Relaxed structures from a DFT study of MoH2Cp2 adsorbed on Mo(110) precovered with 11.4 NH per nm²

They can include metastable forms and reference structures, such as a clean host or a free molecule. Learned potentials proposed many of the starting structures, and made any amorphous part.

A slab (H20Mo100N20), relaxed in rev-vdW-DF2 with the first 50 atoms held:
140
Lattice="13.6343 0 0 -4.5448 12.8545 0 0 0 22.5" pbc="T T F"
Mo 0 0 6
Mo 2.727 0 6
Mo 5.454 0 6
Mo 8.181 0 6
Mo 10.907 0 6
Mo -0.909 2.571 6
Mo 1.818 2.571 6
Mo 4.545 2.571 6
Mo 7.272 2.571 6
Mo 9.998 2.571 6
Mo -1.818 5.142 6
Mo 0.909 5.142 6
Mo 3.636 5.142 6
Mo 6.363 5.142 6
Mo 9.089 5.142 6
Mo -2.727 7.713 6
Mo 0 7.713 6
Mo 2.727 7.713 6
Mo 5.454 7.713 6
Mo 8.181 7.713 6
Mo -3.636 10.284 6
Mo -0.909 10.284 6
Mo 1.818 10.284 6
Mo 4.545 10.284 6
Mo 7.272 10.284 6
Mo 0.909 1.286 8.226
Mo 3.636 1.286 8.226
Mo 6.363 1.286 8.226
Mo 9.089 1.286 8.226
Mo 11.816 1.286 8.226
Mo 0 3.856 8.226
Mo 2.727 3.856 8.226
Mo 5.454 3.856 8.226
Mo 8.181 3.856 8.226
Mo 10.907 3.856 8.226
Mo -0.909 6.427 8.226
Mo 1.818 6.427 8.226
Mo 4.545 6.427 8.226
Mo 7.272 6.427 8.226
Mo 9.999 6.427 8.226
Mo -1.818 8.998 8.226
Mo 0.909 8.998 8.226
Mo 3.636 8.998 8.226
Mo 6.363 8.998 8.226
Mo 9.089 8.998 8.226
Mo -2.727 11.569 8.226
Mo 0 11.569 8.226
Mo 2.727 11.569 8.226
Mo 5.454 11.569 8.226
Mo 8.181 11.569 8.226
Mo -0.002 0.028 10.418
Mo -0.911 2.599 10.418
Mo -1.82 5.17 10.418
Mo -2.729 7.741 10.418
Mo -3.638 10.312 10.418
Mo 10.907 0.082 10.46
Mo 1.81 2.54 10.475
Mo 4.566 2.476 10.457
Mo 7.283 2.564 10.456
Mo 9.999 2.653 10.459
Mo 3.657 5.047 10.457
Mo 0.901 5.111 10.475
Mo 6.374 5.135 10.456
Mo 9.089 5.224 10.459
Mo 2.748 7.617 10.457
Mo -0.008 7.682 10.475
Mo 5.465 7.705 10.456
Mo 8.181 7.795 10.459
Mo 1.839 10.188 10.457
Mo -0.916 10.252 10.475
Mo 4.556 10.276 10.456
Mo 7.272 10.366 10.459
Mo -1.826 12.823 10.475
Mo 0.93 12.759 10.457
Mo 3.648 12.847 10.456
Mo 6.488 0.859 12.693
Mo 11.808 1.321 12.704
Mo 0.89 1.413 12.678
Mo 9.002 1.648 12.691
Mo 5.579 3.43 12.693
Mo 10.899 3.892 12.704
Mo -0.019 3.984 12.678
Mo 8.093 4.22 12.691
Mo 4.67 6.001 12.693
Mo 9.99 6.463 12.704
Mo -0.928 6.555 12.678
Mo 7.184 6.79 12.691
Mo 3.761 8.571 12.693
Mo 9.081 9.034 12.704
Mo -1.837 9.126 12.678
Mo 6.275 9.361 12.69
Mo 2.852 11.142 12.693
Mo 8.173 11.605 12.704
Mo -2.746 11.697 12.678
Mo 5.366 11.932 12.691
Mo 3.718 1.166 12.768
Mo 2.809 3.737 12.768
Mo 1.9 6.308 12.768
Mo 0.991 8.879 12.768
Mo 0.082 11.45 12.768
N 7.303 2.539 13.753
N 6.394 5.11 13.753
N 5.485 7.681 13.753
N 4.576 10.252 13.753
N 3.667 12.822 13.753
N 5.028 0.214 14.027
N 2.131 0.43 13.956
N 10.527 2.297 13.981
N 4.119 2.785 14.027
N 1.223 3.001 13.957
N 9.618 4.868 13.981
N 3.21 5.356 14.027
N 0.314 5.572 13.957
N 8.71 7.439 13.981
N 2.301 7.927 14.028
N -0.595 8.143 13.956
N 7.8 10.01 13.981
N 1.392 10.498 14.027
N -1.504 10.714 13.957
N 6.892 12.581 13.981
H 7.294 2.538 14.784
H 6.385 5.109 14.784
H 5.476 7.68 14.784
H 4.567 10.25 14.784
H 3.658 12.821 14.784
H 2.207 0.395 14.979
H 10.49 2.345 15.005
H 1.299 2.965 14.979
H 9.581 4.916 15.006
H 0.389 5.537 14.979
H 8.674 7.487 15.006
H -0.519 8.107 14.979
H 7.762 10.058 15.005
H -1.429 10.678 14.979
H 6.856 12.628 15.006
H 5.027 0.184 15.055
H 4.118 2.754 15.055
H 3.209 5.326 15.055
H 2.3 7.896 15.055
H 1.391 10.467 15.055

A slab (H20Mo100N20), relaxed in rev-vdW-DF2 with the first 50 atoms held:
140
Lattice="13.6343 0 0 -4.5448 12.8545 0 0 0 22.5" pbc="T T F"
Mo 0 0 6
Mo 2.727 0 6
Mo 5.454 0 6
Mo 8.181 0 6
Mo 10.907 0 6
Mo -0.909 2.571 6
Mo 1.818 2.571 6
Mo 4.545 2.571 6
Mo 7.272 2.571 6
Mo 9.998 2.571 6
Mo -1.818 5.142 6
Mo 0.909 5.142 6
Mo 3.636 5.142 6
Mo 6.363 5.142 6
Mo 9.089 5.142 6
Mo -2.727 7.713 6
Mo 0 7.713 6
Mo 2.727 7.713 6
Mo 5.454 7.713 6
Mo 8.181 7.713 6
Mo -3.636 10.284 6
Mo -0.909 10.284 6
Mo 1.818 10.284 6
Mo 4.545 10.284 6
Mo 7.272 10.284 6
Mo 0.909 1.286 8.226
Mo 3.636 1.286 8.226
Mo 6.363 1.286 8.226
Mo 9.089 1.286 8.226
Mo 11.816 1.286 8.226
Mo 0 3.856 8.226
Mo 2.727 3.856 8.226
Mo 5.454 3.856 8.226
Mo 8.181 3.856 8.226
Mo 10.907 3.856 8.226
Mo -0.909 6.427 8.226
Mo 1.818 6.427 8.226
Mo 4.545 6.427 8.226
Mo 7.272 6.427 8.226
Mo 9.999 6.427 8.226
Mo -1.818 8.998 8.226
Mo 0.909 8.998 8.226
Mo 3.636 8.998 8.226
Mo 6.363 8.998 8.226
Mo 9.089 8.998 8.226
Mo -2.727 11.569 8.226
Mo 0 11.569 8.226
Mo 2.727 11.569 8.226
Mo 5.454 11.569 8.226
Mo 8.181 11.569 8.226
Mo -0.006 0.022 10.422
Mo -0.917 2.604 10.425
Mo 9.098 5.203 10.429
Mo 11.802 5.178 10.428
Mo -2.723 7.741 10.414
Mo 5.465 7.71 10.448
Mo 8.18 7.784 10.442
Mo -3.633 10.3 10.45
Mo 10.91 0.084 10.462
Mo 1.808 2.536 10.473
Mo 4.571 2.475 10.453
Mo 7.285 2.551 10.455
Mo 9.997 2.654 10.465
Mo 3.658 5.044 10.45
Mo 0.901 5.109 10.479
Mo 6.394 5.135 10.467
Mo 2.752 7.621 10.455
Mo 0.001 7.689 10.471
Mo 1.843 10.195 10.457
Mo -0.9 10.256 10.458
Mo 4.563 10.271 10.459
Mo 7.252 10.367 10.455
Mo -1.825 12.817 10.475
Mo 0.936 12.764 10.462
Mo 3.653 12.846 10.458
Mo 7.156 6.76 12.644
Mo 9.055 9.059 12.623
Mo 6.5 0.85 12.698
Mo 11.805 1.341 12.711
Mo 0.892 1.4 12.68
Mo 9.015 1.657 12.695
Mo 5.599 3.416 12.691
Mo -0.013 3.969 12.677
Mo 10.879 3.958 12.723
Mo 8.119 4.241 12.693
Mo 4.674 5.991 12.684
Mo -0.87 6.529 12.668
Mo 10.037 6.556 12.71
Mo 3.779 8.576 12.691
Mo 6.321 9.339 12.706
Mo 2.865 11.139 12.698
Mo 8.178 11.624 12.713
Mo -2.725 11.694 12.682
Mo 5.376 11.935 12.695
Mo 3.728 1.155 12.765
Mo 2.822 3.718 12.756
Mo 1.921 6.299 12.761
Mo 1.008 8.866 12.773
Mo -1.836 9.086 12.763
Mo 0.075 11.421 12.775
N 7.32 2.546 13.749
N 6.395 5.105 13.735
N 5.491 7.667 13.737
N 4.595 10.251 13.757
N 3.685 12.825 13.757
N 1.242 2.993 13.948
N 5.036 0.199 14.021
N 2.145 0.432 13.959
N 10.535 2.344 13.987
N 4.135 2.775 14.021
N 9.583 5 14.012
N 3.23 5.338 14.006
N 0.351 5.552 13.955
N 2.328 7.912 14.024
N -0.522 8.11 13.972
N 10.305 8.155 13.988
N 7.84 9.991 13.989
N 1.407 10.486 14.027
N -1.495 10.717 13.991
N 6.897 12.594 13.99
H 7.309 2.547 14.78
H 6.387 5.14 14.766
H 5.486 7.649 14.769
H 4.577 10.257 14.788
H 3.679 12.825 14.788
H 5.029 0.162 15.048
H 2.215 0.402 14.982
H 10.491 2.379 15.012
H 4.125 2.746 15.048
H 1.318 2.961 14.97
H 9.563 5.014 15.038
H 3.261 5.314 15.032
H 0.416 5.526 14.978
H -0.463 8.002 14.991
H 10.345 8.188 15.014
H 7.871 10.043 15.014
H -1.443 10.726 15.016
H 6.865 12.633 15.015
H 2.328 7.871 15.05
H 1.394 10.447 15.054

A slab (H20Mo100N20), relaxed in rev-vdW-DF2 with the first 50 atoms held:
140
Lattice="13.6343 0 0 -4.5448 12.8545 0 0 0 22.5" pbc="T T F"
Mo 0 0 6
Mo 2.727 0 6
Mo 5.454 0 6
Mo 8.181 0 6
Mo 10.907 0 6
Mo -0.909 2.571 6
Mo 1.818 2.571 6
Mo 4.545 2.571 6
Mo 7.272 2.571 6
Mo 9.998 2.571 6
Mo -1.818 5.142 6
Mo 0.909 5.142 6
Mo 3.636 5.142 6
Mo 6.363 5.142 6
Mo 9.089 5.142 6
Mo -2.727 7.713 6
Mo 0 7.713 6
Mo 2.727 7.713 6
Mo 5.454 7.713 6
Mo 8.181 7.713 6
Mo -3.636 10.284 6
Mo -0.909 10.284 6
Mo 1.818 10.284 6
Mo 4.545 10.284 6
Mo 7.272 10.284 6
Mo 0.909 1.286 8.226
Mo 3.636 1.286 8.226
Mo 6.363 1.286 8.226
Mo 9.089 1.286 8.226
Mo 11.816 1.286 8.226
Mo 0 3.856 8.226
Mo 2.727 3.856 8.226
Mo 5.454 3.856 8.226
Mo 8.181 3.856 8.226
Mo 10.907 3.856 8.226
Mo -0.909 6.427 8.226
Mo 1.818 6.427 8.226
Mo 4.545 6.427 8.226
Mo 7.272 6.427 8.226
Mo 9.999 6.427 8.226
Mo -1.818 8.998 8.226
Mo 0.909 8.998 8.226
Mo 3.636 8.998 8.226
Mo 6.363 8.998 8.226
Mo 9.089 8.998 8.226
Mo -2.727 11.569 8.226
Mo 0 11.569 8.226
Mo 2.727 11.569 8.226
Mo 5.454 11.569 8.226
Mo 8.181 11.569 8.226
Mo -0.002 0.026 10.426
Mo 3.661 5.04 10.439
Mo 0.907 5.114 10.443
Mo 9.089 5.194 10.432
Mo 11.793 5.174 10.436
Mo -2.705 7.731 10.434
Mo 0 7.705 10.437
Mo 5.465 7.714 10.446
Mo 8.176 7.789 10.44
Mo 10.908 0.092 10.462
Mo 1.82 2.529 10.463
Mo 4.564 2.478 10.457
Mo 7.274 2.549 10.454
Mo -0.925 2.615 10.452
Mo 9.975 2.651 10.456
Mo 6.39 5.139 10.464
Mo 2.742 7.628 10.456
Mo 1.847 10.209 10.458
Mo -3.625 10.294 10.454
Mo -0.897 10.258 10.462
Mo 4.561 10.274 10.457
Mo 7.256 10.372 10.455
Mo -1.823 12.812 10.48
Mo 0.932 12.766 10.464
Mo 3.647 12.847 10.463
Mo -0.007 3.919 12.61
Mo 7.153 6.768 12.641
Mo 9.063 9.072 12.631
Mo 6.493 0.853 12.702
Mo 11.782 1.333 12.709
Mo 0.89 1.38 12.684
Mo 9.014 1.683 12.704
Mo 5.569 3.42 12.694
Mo 8.102 4.238 12.691
Mo 4.659 5.992 12.676
Mo 1.934 6.343 12.684
Mo -0.837 6.423 12.682
Mo 9.94 6.593 12.681
Mo 3.792 8.603 12.68
Mo 6.325 9.348 12.703
Mo 2.857 11.145 12.705
Mo 8.179 11.629 12.718
Mo -2.719 11.671 12.685
Mo 5.37 11.944 12.692
Mo 3.721 1.156 12.767
Mo 2.763 3.748 12.767
Mo 10.877 4.001 12.798
Mo 0.986 8.854 12.769
Mo -1.803 9.016 12.775
Mo 0.068 11.412 12.78
N 7.295 2.552 13.75
N 6.363 5.119 13.722
N 5.479 7.673 13.726
N 4.6 10.263 13.76
N 3.686 12.836 13.755
N 5.026 0.196 14.022
N 2.14 0.415 13.962
N 10.537 2.341 14.012
N 4.097 2.784 14.019
N 1.206 3.009 13.961
N -1.23 4.85 13.991
N 9.508 5.041 14.016
N 3.175 5.37 13.989
N 2.335 7.91 13.988
N -0.482 7.999 14.001
N 10.316 8.149 13.988
N 7.827 9.989 13.993
N 1.402 10.474 14.027
N -1.499 10.675 13.991
N 6.887 12.588 13.993
H 7.293 2.555 14.781
H 6.356 5.17 14.753
H 5.478 7.654 14.757
H 4.587 10.263 14.791
H 3.686 12.83 14.786
H 5.022 0.152 15.048
H 2.209 0.387 14.985
H 10.524 2.324 15.04
H 4.097 2.743 15.046
H 1.223 2.965 14.986
H -1.202 4.847 15.017
H 9.495 5.107 15.042
H 3.208 5.396 15.015
H 2.351 7.804 15.009
H -0.42 7.957 15.025
H 10.341 8.152 15.014
H 7.857 10.047 15.018
H -1.454 10.694 15.017
H 6.858 12.626 15.019
H 1.392 10.419 15.053

A slab (H20Mo100N20), relaxed in rev-vdW-DF2 with the first 50 atoms held:
140
Lattice="13.6343 0 0 -4.5448 12.8545 0 0 0 22.5" pbc="T T F"
Mo 0 0 6
Mo 2.727 0 6
Mo 5.454 0 6
Mo 8.181 0 6
Mo 10.907 0 6
Mo -0.909 2.571 6
Mo 1.818 2.571 6
Mo 4.545 2.571 6
Mo 7.272 2.571 6
Mo 9.998 2.571 6
Mo -1.818 5.142 6
Mo 0.909 5.142 6
Mo 3.636 5.142 6
Mo 6.363 5.142 6
Mo 9.089 5.142 6
Mo -2.727 7.713 6
Mo 0 7.713 6
Mo 2.727 7.713 6
Mo 5.454 7.713 6
Mo 8.181 7.713 6
Mo -3.636 10.284 6
Mo -0.909 10.284 6
Mo 1.818 10.284 6
Mo 4.545 10.284 6
Mo 7.272 10.284 6
Mo 0.909 1.286 8.226
Mo 3.636 1.286 8.226
Mo 6.363 1.286 8.226
Mo 9.089 1.286 8.226
Mo 11.816 1.286 8.226
Mo 0 3.856 8.226
Mo 2.727 3.856 8.226
Mo 5.454 3.856 8.226
Mo 8.181 3.856 8.226
Mo 10.907 3.856 8.226
Mo -0.909 6.427 8.226
Mo 1.818 6.427 8.226
Mo 4.545 6.427 8.226
Mo 7.272 6.427 8.226
Mo 9.999 6.427 8.226
Mo -1.818 8.998 8.226
Mo 0.909 8.998 8.226
Mo 3.636 8.998 8.226
Mo 6.363 8.998 8.226
Mo 9.089 8.998 8.226
Mo -2.727 11.569 8.226
Mo 0 11.569 8.226
Mo 2.727 11.569 8.226
Mo 5.454 11.569 8.226
Mo 8.181 11.569 8.226
Mo -0.01 0.042 10.447
Mo 1.812 2.549 10.447
Mo 4.57 2.472 10.446
Mo 12.715 2.593 10.418
Mo 0.897 5.125 10.437
Mo -1.802 5.159 10.432
Mo -2.723 7.736 10.424
Mo -3.634 10.315 10.418
Mo 10.885 0.08 10.45
Mo 7.279 2.567 10.453
Mo 9.992 2.645 10.462
Mo 3.648 5.055 10.458
Mo 6.372 5.139 10.453
Mo 9.091 5.225 10.462
Mo 2.75 7.63 10.459
Mo -0.007 7.681 10.479
Mo 5.462 7.708 10.453
Mo 8.184 7.799 10.459
Mo -0.917 10.247 10.48
Mo 1.834 10.192 10.46
Mo 4.551 10.278 10.461
Mo 7.271 10.374 10.459
Mo -1.813 12.816 10.463
Mo 0.924 12.762 10.46
Mo 3.639 12.848 10.456
Mo 0.901 1.358 12.604
Mo 6.464 0.865 12.695
Mo 8.986 1.654 12.691
Mo 5.572 3.431 12.687
Mo 2.837 3.783 12.687
Mo -0.021 3.888 12.699
Mo 10.842 3.921 12.691
Mo 8.08 4.234 12.688
Mo 4.681 6.027 12.684
Mo -0.904 6.489 12.687
Mo 9.991 6.481 12.708
Mo 7.183 6.803 12.686
Mo 3.752 8.577 12.7
Mo 9.082 9.045 12.706
Mo -1.833 9.103 12.682
Mo 6.268 9.372 12.689
Mo 2.848 11.147 12.697
Mo 8.149 11.598 12.702
Mo -2.746 11.673 12.678
Mo 5.368 11.959 12.699
Mo 3.666 1.194 12.777
Mo 11.814 1.363 12.779
Mo 1.878 6.293 12.768
Mo 0.982 8.87 12.774
Mo 0.076 11.45 12.771
N 7.275 2.553 13.747
N 6.378 5.12 13.746
N 5.485 7.693 13.755
N 4.576 10.264 13.751
N 3.649 12.832 13.75
N 4.994 0.222 14.025
N 2.098 0.441 13.963
N -0.322 2.282 13.986
N 10.462 2.332 13.99
N 4.067 2.814 14.008
N 9.59 4.892 13.982
N 3.216 5.352 13.996
N 0.346 5.462 13.986
N 8.698 7.451 13.978
N 2.294 7.915 14.028
N -0.603 8.098 13.959
N 7.789 10.007 13.985
N 1.383 10.495 14.029
N -1.505 10.697 13.959
N 6.895 12.582 14.008
H 7.261 2.561 14.778
H 6.376 5.119 14.777
H 5.481 7.684 14.786
H 4.574 10.256 14.782
H 3.651 12.836 14.781
H 2.113 0.396 14.988
H -0.31 2.254 15.012
H 10.44 2.454 15.009
H 4.065 2.841 15.035
H 9.566 4.925 15.008
H 3.232 5.261 15.019
H 0.41 5.474 15.011
H 8.66 7.497 15.003
H -0.526 8.072 14.981
H 7.76 10.049 15.01
H -1.436 10.666 14.982
H 6.881 12.575 15.035
H 5 0.183 15.052
H 2.293 7.87 15.055
H 1.384 10.459 15.056

A slab (C10H32Mo101N20), relaxed in rev-vdW-DF2 with the first 50 atoms held:
163
Lattice="13.6343 0 0 -4.5448 12.8545 0 0 0 27.5" pbc="T T F"
Mo 0 0 6
Mo 2.727 0 6
Mo 5.454 0 6
Mo 8.181 0 6
Mo 10.907 0 6
Mo -0.909 2.571 6
Mo 1.818 2.571 6
Mo 4.545 2.571 6
Mo 7.272 2.571 6
Mo 9.998 2.571 6
Mo -1.818 5.142 6
Mo 0.909 5.142 6
Mo 3.636 5.142 6
Mo 6.363 5.142 6
Mo 9.089 5.142 6
Mo -2.727 7.713 6
Mo 0 7.713 6
Mo 2.727 7.713 6
Mo 5.454 7.713 6
Mo 8.181 7.713 6
Mo -3.636 10.284 6
Mo -0.909 10.284 6
Mo 1.818 10.284 6
Mo 4.545 10.284 6
Mo 7.272 10.284 6
Mo 0.909 1.286 8.226
Mo 3.636 1.286 8.226
Mo 6.363 1.286 8.226
Mo 9.089 1.286 8.226
Mo 11.816 1.286 8.226
Mo 0 3.856 8.226
Mo 2.727 3.856 8.226
Mo 5.454 3.856 8.226
Mo 8.181 3.856 8.226
Mo 10.907 3.856 8.226
Mo -0.909 6.427 8.226
Mo 1.818 6.427 8.226
Mo 4.545 6.427 8.226
Mo 7.272 6.427 8.226
Mo 9.999 6.427 8.226
Mo -1.818 8.998 8.226
Mo 0.909 8.998 8.226
Mo 3.636 8.998 8.226
Mo 6.363 8.998 8.226
Mo 9.089 8.998 8.226
Mo -2.727 11.569 8.226
Mo 0 11.569 8.226
Mo 2.727 11.569 8.226
Mo 5.454 11.569 8.226
Mo 8.181 11.569 8.226
Mo -0.001 0.029 10.416
Mo -0.912 2.6 10.418
Mo -1.82 5.171 10.419
Mo -2.729 7.741 10.419
Mo -3.637 10.311 10.417
Mo 10.907 0.083 10.458
Mo 1.811 2.54 10.474
Mo 4.567 2.476 10.458
Mo 7.284 2.564 10.457
Mo 9.998 2.654 10.46
Mo 3.657 5.047 10.457
Mo 0.902 5.111 10.475
Mo 6.375 5.135 10.457
Mo 9.089 5.224 10.46
Mo 2.748 7.618 10.457
Mo -0.008 7.682 10.476
Mo 5.465 7.705 10.456
Mo 8.181 7.795 10.46
Mo 1.84 10.188 10.457
Mo -0.916 10.252 10.474
Mo 4.556 10.277 10.455
Mo 7.271 10.364 10.457
Mo -1.824 12.824 10.475
Mo 0.93 12.761 10.457
Mo 3.646 12.848 10.456
Mo 6.489 0.86 12.694
Mo 11.806 1.318 12.704
Mo 0.891 1.414 12.677
Mo 9.002 1.649 12.693
Mo 5.58 3.431 12.694
Mo 10.899 3.892 12.705
Mo -0.019 3.985 12.677
Mo 8.093 4.22 12.692
Mo 4.67 6.001 12.694
Mo 9.99 6.464 12.707
Mo -0.928 6.556 12.68
Mo 7.184 6.792 12.693
Mo 3.759 8.573 12.694
Mo 9.08 9.034 12.705
Mo -1.836 9.126 12.677
Mo 6.273 9.358 12.689
Mo 2.851 11.142 12.694
Mo 8.174 11.607 12.692
Mo -2.744 11.697 12.673
Mo 5.362 11.934 12.687
Mo 3.717 1.166 12.776
Mo 2.811 3.737 12.767
Mo 1.899 6.308 12.769
Mo 0.991 8.878 12.77
Mo 0.086 11.451 12.764
N 7.304 2.54 13.755
N 6.394 5.111 13.755
N 5.483 7.681 13.754
N 4.576 10.252 13.753
N 3.666 12.823 13.753
N -1.496 10.717 13.949
N 5.03 0.213 14.03
N 2.134 0.428 13.954
N 10.529 2.298 13.983
N 4.121 2.787 14.029
N 1.225 3.007 13.956
N 9.619 4.868 13.983
N 3.21 5.356 14.028
N 0.312 5.572 13.958
N 8.711 7.44 13.987
N 2.301 7.926 14.03
N -0.598 8.144 13.96
N 7.787 10.018 13.968
N 1.392 10.498 14.028
N 6.887 12.569 13.969
H 7.293 2.539 14.786
H 6.384 5.108 14.786
H 5.474 7.683 14.785
H 4.573 10.252 14.784
H 3.66 12.818 14.784
H 2.154 0.336 14.977
H 10.486 2.356 15.008
H 1.307 3.002 14.978
H 9.583 4.916 15.008
H 0.386 5.534 14.98
H 8.676 7.473 15.012
H -0.524 8.108 14.983
H 7.743 10.155 14.986
H -1.388 10.686 14.967
H 6.905 12.539 14.996
H 5.031 0.179 15.057
H 4.122 2.762 15.057
H 3.207 5.326 15.055
H 2.299 7.894 15.057
H 1.39 10.466 15.056
H -0.473 1.494 15.494
H -3.433 9.82 15.629
H 9.204 12.016 15.751
C -0.417 1.302 16.565
C -3.545 10.057 16.686
H 1.768 1.584 17.013
H 7.541 11.493 16.97
H 11.09 0.869 17.089
H 8.121 9.124 17.183
H -1.664 11.197 17.154
C 12.124 0.968 17.407
C 0.773 1.313 17.358
Mo 9.087 12.03 17.445
C 8.988 9.693 17.506
C -2.626 10.81 17.48
C 12.604 0.758 18.735
C 0.391 0.981 18.706
C 9.193 10.212 18.821
C -3.178 10.9 18.805
H 11.999 0.529 19.606
H 1.055 0.948 19.564
H 8.544 10.06 19.678
H -2.703 11.37 19.661

A slab (C10H32Mo101N20), relaxed in rev-vdW-DF2 with the first 50 atoms held:
163
Lattice="13.6343 0 0 -4.5448 12.8545 0 0 0 27.5" pbc="T T F"
Mo 0 0 6
Mo 2.727 0 6
Mo 5.454 0 6
Mo 8.181 0 6
Mo 10.907 0 6
Mo -0.909 2.571 6
Mo 1.818 2.571 6
Mo 4.545 2.571 6
Mo 7.272 2.571 6
Mo 9.998 2.571 6
Mo -1.818 5.142 6
Mo 0.909 5.142 6
Mo 3.636 5.142 6
Mo 6.363 5.142 6
Mo 9.089 5.142 6
Mo -2.727 7.713 6
Mo 0 7.713 6
Mo 2.727 7.713 6
Mo 5.454 7.713 6
Mo 8.181 7.713 6
Mo -3.636 10.284 6
Mo -0.909 10.284 6
Mo 1.818 10.284 6
Mo 4.545 10.284 6
Mo 7.272 10.284 6
Mo 0.909 1.286 8.226
Mo 3.636 1.286 8.226
Mo 6.363 1.286 8.226
Mo 9.089 1.286 8.226
Mo 11.816 1.286 8.226
Mo 0 3.856 8.226
Mo 2.727 3.856 8.226
Mo 5.454 3.856 8.226
Mo 8.181 3.856 8.226
Mo 10.907 3.856 8.226
Mo -0.909 6.427 8.226
Mo 1.818 6.427 8.226
Mo 4.545 6.427 8.226
Mo 7.272 6.427 8.226
Mo 9.999 6.427 8.226
Mo -1.818 8.998 8.226
Mo 0.909 8.998 8.226
Mo 3.636 8.998 8.226
Mo 6.363 8.998 8.226
Mo 9.089 8.998 8.226
Mo -2.727 11.569 8.226
Mo 0 11.569 8.226
Mo 2.727 11.569 8.226
Mo 5.454 11.569 8.226
Mo 8.181 11.569 8.226
Mo 2.706 0.039 10.424
Mo 5.428 0.09 10.416
Mo -0.883 2.514 10.428
Mo 1.81 2.595 10.445
Mo 0.914 5.144 10.428
Mo 9.078 5.124 10.433
Mo 3.612 5.224 10.445
Mo 5.441 7.735 10.431
Mo 2.714 7.792 10.429
Mo 7.259 10.261 10.426
Mo 1.793 10.367 10.388
Mo 9.094 12.804 10.418
Mo 8.189 0.033 10.479
Mo 7.283 2.6 10.467
Mo 10.006 2.559 10.51
Mo 4.526 2.662 10.457
Mo 11.808 5.082 10.49
Mo 6.37 5.161 10.47
Mo -2.698 7.64 10.531
Mo -0.04 7.705 10.487
Mo 8.176 7.664 10.457
Mo 9.98 10.214 10.457
Mo -0.969 10.307 10.477
Mo 4.548 10.311 10.461
Mo 6.367 12.841 10.46
Mo 10.844 3.793 12.639
Mo 7.307 6.397 12.638
Mo 0.826 9.422 12.61
Mo -0.178 12.022 12.632
Mo 0.996 0.864 12.663
Mo 11.885 1.161 12.746
Mo 6.221 1.421 12.741
Mo 3.462 1.714 12.692
Mo 0.035 3.539 12.669
Mo 5.319 3.945 12.724
Mo 2.591 4.272 12.688
Mo -0.775 6.126 12.719
Mo 4.535 6.548 12.744
Mo 1.771 6.829 12.656
Mo 9.117 8.948 12.678
Mo 6.351 8.981 12.711
Mo 3.554 9.149 12.728
Mo -2.627 11.099 12.734
Mo 8.146 11.436 12.664
Mo 2.557 11.698 12.72
Mo 9.035 1.162 12.821
Mo 8.128 3.748 12.817
Mo 9.966 6.291 12.816
Mo 5.36 11.558 12.786
Mo -1.711 8.578 12.936
N 1.716 2.579 13.721
N 0.203 7.777 13.724
N -0.745 10.325 13.696
N -1.862 12.849 13.741
N 0.905 5.174 13.755
N 12.194 2.847 13.922
N 6.032 7.356 13.921
N 13.22 0.135 13.98
N 10.555 0.469 14.038
N 7.699 2.089 14.017
N 4.911 2.362 14.013
N 4.086 4.938 14.003
N 3.201 7.519 13.975
N 7.802 9.84 13.957
N 5.048 9.908 13.985
N 2.208 10.074 13.966
N 3.901 12.334 13.994
N 1.236 12.638 13.966
H 7.034 4.479 14.109
N -2.187 6.879 14.063
N -3.154 9.52 14.067
H 8.688 6.775 14.21
H -0.774 10.371 14.726
H 2.701 0.016 14.771
H 1.703 2.573 14.753
H 0.947 5.161 14.786
H 0.21 7.731 14.753
H 12.219 2.745 14.943
H 5.96 7.496 14.934
H 13.192 0.069 15.006
H 10.598 0.262 15.043
H 7.557 2.151 15.031
H 4.938 2.438 15.037
H 4.074 4.956 15.031
H 3.187 7.551 15.002
H 4.976 9.88 15.009
H 7.767 9.871 14.983
H 2.184 10.129 14.99
H 3.915 12.408 15.017
H 1.233 12.655 14.993
Mo 8.635 5.089 15.077
H -2.232 6.96 15.084
H -3.329 9.538 15.081
H 10.133 2.469 15.332
H 11.649 4.747 15.29
H 6.249 5.752 15.289
C 9.954 3.377 15.899
C 10.746 4.58 15.868
C 6.71 5.824 16.274
H 7.485 7.954 16.385
C 10.19 5.49 16.812
C 8.919 3.569 16.855
C 6.997 7.118 16.887
H 10.544 6.494 17.039
H 8.147 2.857 17.137
H 5.694 4.022 17.183
C 6.088 5.03 17.32
C 9.072 4.869 17.414
H 8.426 5.318 18.163
C 6.642 7.06 18.221
C 6.056 5.771 18.484
H 6.793 7.847 18.96
H 5.656 5.446 19.444
